Relaxed surfaces of MgAl8Hf2Zn (Pmmm)

Miller indices refer to the conventional cell with roughly a = 4.0 Å, b = 4.0 Å, c = 12.3 Å. A slab's termination, or an adsorbate's site, needn't be the most stable one. Unless it was free, the lattice is the bulk crystal's, which may come from another functional.

A (001) slab (8 Al, 2 Hf, 1 Mg and 1 Zn atoms), relaxed in r2SCAN with the first 6 atoms held:
12
Lattice="4.0398 0 0 0 4.0551 0 0 0 25.2066" pbc="T T F"
Al 2.02 0 6.239
Al 0 2.028 6.245
Hf 0 0 8.309
Al 2.02 2.028 8.305
Al 2.02 0 10.323
Zn 0 2.028 10.323
Hf 0 0 12.342
Al 2.02 2.028 12.365
Al 2.02 0 14.469
Al 0 2.028 14.466
Al 2.02 2.028 16.413
Mg 0 0 16.764

A (001) slab with H added as an adsorbate (32 Al, 1 H, 8 Hf, 4 Mg and 4 Zn atoms), relaxed in r2SCAN with the first 24 atoms held:
49
Lattice="0 8.1101 0 -8.0796 -4.0551 0 0 0 25.2066" pbc="T T F"
Mg -4.04 0 5.952
Mg 0 0 5.952
Mg -4.04 4.055 5.952
Mg 0 4.055 5.952
Al -6.06 -2.028 6.3
Al -6.06 2.028 6.3
Al -2.02 2.028 6.3
Al -2.02 6.083 6.3
Al -4.04 -2.028 8.249
Al -6.06 0 8.246
Al -2.02 0 8.246
Al -4.04 2.028 8.249
Al 0 2.028 8.249
Al -6.06 4.055 8.246
Al -2.02 4.055 8.246
Al 0 6.083 8.249
Al -6.06 -2.028 10.373
Hf -4.04 0 10.367
Hf 0 0 10.367
Al -6.06 2.028 10.373
Al -2.02 2.028 10.373
Hf -4.04 4.055 10.367
Hf 0 4.055 10.367
Al -2.02 6.083 10.373
Zn -8.073 -2.02 12.394
Al -6.065 -0.007 12.393
Al -2.021 -0.005 12.374
Zn -8.078 2.006 12.389
Zn -4.034 2.045 12.392
Al -6.049 4.066 12.394
Al -2.02 4.063 12.405
Zn -4.04 6.078 12.391
Hf -0.008 8.096 14.35
Hf -4.016 0.015 14.372
Al -6.06 2.013 14.405
Al -2.027 2.036 14.392
Al -2.018 6.076 14.429
Al -6.052 -2.024 14.473
Hf -8.066 -0.021 14.453
Hf -4.059 4.073 14.456
Al -1.993 0.016 16.449
Al -3.991 -1.953 16.495
Al -5.986 0.025 16.5
Al -0.024 1.944 16.501
Al -4.026 2.034 16.467
Al -6.148 4 16.509
Al -2.02 4.059 16.499
Al 0 6.084 16.471
H -6.943 -2.941 17.595

A (001) slab with H added as an adsorbate (32 Al, 1 H, 8 Hf, 4 Mg and 4 Zn atoms), relaxed in r2SCAN with the first 24 atoms held:
49
Lattice="0 8.1101 0 -8.0796 -4.0551 0 0 0 25.2066" pbc="T T F"
Mg -4.04 0 5.952
Mg 0 0 5.952
Mg -4.04 4.055 5.952
Mg 0 4.055 5.952
Al -6.06 -2.028 6.3
Al -6.06 2.028 6.3
Al -2.02 2.028 6.3
Al -2.02 6.083 6.3
Al -4.04 -2.028 8.249
Al -6.06 0 8.246
Al -2.02 0 8.246
Al -4.04 2.028 8.249
Al 0 2.028 8.249
Al -6.06 4.055 8.246
Al -2.02 4.055 8.246
Al 0 6.083 8.249
Al -6.06 -2.028 10.373
Hf -4.04 0 10.367
Hf 0 0 10.367
Al -6.06 2.028 10.373
Al -2.02 2.028 10.373
Hf -4.04 4.055 10.367
Hf 0 4.055 10.367
Al -2.02 6.083 10.373
Zn -8.078 -2.035 12.39
Al -6.06 0 12.383
Al -2.006 0 12.39
Zn -8.078 2.035 12.39
Zn -4.042 2.034 12.389
Al -6.06 4.055 12.414
Al -2.034 4.055 12.39
Zn -4.042 6.076 12.389
Hf -4.032 0 14.369
Al -2.02 2.027 14.402
Hf -8.056 4.055 14.443
Hf -4.064 4.055 14.442
Hf -0.007 4.055 14.369
Al -2.02 6.083 14.402
Al -6.06 -2.002 14.484
Al -6.06 2.002 14.484
Al -4.011 -1.97 16.456
Al -6.06 0 16.541
Al -1.99 0 16.467
Al -4.011 1.97 16.456
Al -0.029 2.086 16.456
Al -2.049 4.055 16.467
Al -0.029 6.024 16.456
Al -6.059 4.055 16.608
H -6.061 4.055 18.202

A (001) slab with H added as an adsorbate (32 Al, 1 H, 8 Hf, 4 Mg and 4 Zn atoms), relaxed in r2SCAN with the first 24 atoms held:
49
Lattice="0 8.1101 0 -8.0796 -4.0551 0 0 0 25.2066" pbc="T T F"
Al -4.04 -2.028 6.245
Al -6.06 0 6.239
Al -2.02 0 6.239
Al -4.04 2.028 6.245
Al 0 2.028 6.245
Al -6.06 4.055 6.239
Al -2.02 4.055 6.239
Al 0 6.083 6.245
Al -6.06 -2.028 8.305
Hf -4.04 0 8.309
Hf 0 0 8.309
Al -6.06 2.028 8.305
Al -2.02 2.028 8.305
Hf -4.04 4.055 8.309
Hf 0 4.055 8.309
Al -2.02 6.083 8.305
Zn -4.04 -2.028 10.323
Al -6.06 0 10.323
Al -2.02 0 10.323
Zn -4.04 2.028 10.323
Zn 0 2.028 10.323
Al -6.06 4.055 10.323
Al -2.02 4.055 10.323
Zn 0 6.083 10.323
Hf -8.076 0.003 12.346
Al -6.059 2.029 12.347
Al -2.022 2.026 12.35
Hf -4.039 4.055 12.343
Al -2.017 6.084 12.348
Hf -0.001 8.107 12.33
Al -6.063 -2.032 12.382
Hf -4.045 -0.002 12.351
Al -4.017 2.03 14.449
Al -0.013 2.023 14.44
Al -3.987 6.078 14.442
Al -1.998 0.006 14.461
Al -6.072 0.067 14.46
Al -6.056 4.039 14.455
Al -2.011 4.066 14.453
Al -0.002 6.113 14.456
Al -6.04 -2.009 16.232
Al -1.939 2.028 16.403
Al -6.054 2.06 16.428
Al -2.042 6.142 16.444
Mg -3.999 0.096 16.711
Mg -3.948 3.997 16.7
Mg -0.051 4.15 16.708
Mg -8.009 -4.011 16.819
H -6.615 -2.61 17.666

A (001) slab with N added as an adsorbate (32 Al, 8 Hf, 4 Mg, 1 N and 4 Zn atoms), relaxed in r2SCAN with the first 24 atoms held:
49
Lattice="0 8.1101 0 -8.0796 -4.0551 0 0 0 25.2066" pbc="T T F"
Al -4.04 -2.028 6.245
Al -6.06 0 6.239
Al -2.02 0 6.239
Al -4.04 2.028 6.245
Al 0 2.028 6.245
Al -6.06 4.055 6.239
Al -2.02 4.055 6.239
Al 0 6.083 6.245
Al -6.06 -2.028 8.305
Hf -4.04 0 8.309
Hf 0 0 8.309
Al -6.06 2.028 8.305
Al -2.02 2.028 8.305
Hf -4.04 4.055 8.309
Hf 0 4.055 8.309
Al -2.02 6.083 8.305
Zn -4.04 -2.028 10.323
Al -6.06 0 10.323
Al -2.02 0 10.323
Zn -4.04 2.028 10.323
Zn 0 2.028 10.323
Al -6.06 4.055 10.323
Al -2.02 4.055 10.323
Zn 0 6.083 10.323
Hf -4.047 0 12.314
Hf -8.073 4.055 12.314
Al -6.06 -2.027 12.363
Hf -8.072 0 12.367
Al -6.06 2.028 12.362
Al -2.02 2.023 12.398
Hf -4.048 4.055 12.367
Al -2.02 6.087 12.398
Al -8.073 -2.073 14.437
Al -4.046 -1.982 14.437
Al -2.02 0 14.414
Al -4.046 1.982 14.437
Al -8.073 2.073 14.437
Al -2.02 4.055 14.439
Al -6.034 0 14.489
Al -6.085 4.055 14.489
Al -6.059 -2.027 16.429
Al -6.059 2.028 16.429
Al -2.02 2.091 16.392
N -2.02 4.056 16.425
Al -2.02 6.02 16.391
Mg -7.998 0 16.743
Mg -4.121 4.055 16.742
Mg -3.894 0 16.813
Mg -0.145 0 16.812

A (001) slab with N added as an adsorbate (32 Al, 8 Hf, 4 Mg, 1 N and 4 Zn atoms), relaxed in r2SCAN with the first 24 atoms held:
49
Lattice="0 8.1101 0 -8.0796 -4.0551 0 0 0 25.2066" pbc="T T F"
Mg -4.04 0 5.952
Mg 0 0 5.952
Mg -4.04 4.055 5.952
Mg 0 4.055 5.952
Al -6.06 -2.028 6.3
Al -6.06 2.028 6.3
Al -2.02 2.028 6.3
Al -2.02 6.083 6.3
Al -4.04 -2.028 8.249
Al -6.06 0 8.246
Al -2.02 0 8.246
Al -4.04 2.028 8.249
Al 0 2.028 8.249
Al -6.06 4.055 8.246
Al -2.02 4.055 8.246
Al 0 6.083 8.249
Al -6.06 -2.028 10.373
Hf -4.04 0 10.367
Hf 0 0 10.367
Al -6.06 2.028 10.373
Al -2.02 2.028 10.373
Hf -4.04 4.055 10.367
Hf 0 4.055 10.367
Al -2.02 6.083 10.373
Zn -8.064 -2.027 12.395
Zn -4.055 -2.027 12.388
Al -6.06 0 12.391
Al -2.02 -0.025 12.394
Zn -8.065 2.028 12.388
Zn -4.056 2.028 12.395
Al -6.06 4.055 12.391
Al -2.02 4.08 12.394
Al -2.02 2.028 14.348
Al -6.07 -2.027 14.434
Hf -8.065 0.019 14.418
Hf -4.055 -0.018 14.419
Al -6.05 2.028 14.434
Hf -8.065 4.037 14.419
Hf -4.055 4.074 14.418
Al -2.02 6.083 14.397
Al -3.887 2.028 16.441
Al -0.153 2.028 16.441
Al -6.06 0 16.529
Al -2.02 0.148 16.46
Al -2.02 3.907 16.459
Al -6.059 4.054 16.529
Al -3.98 6.083 16.534
Al -0.06 6.083 16.533
N -2.02 2.028 17.145
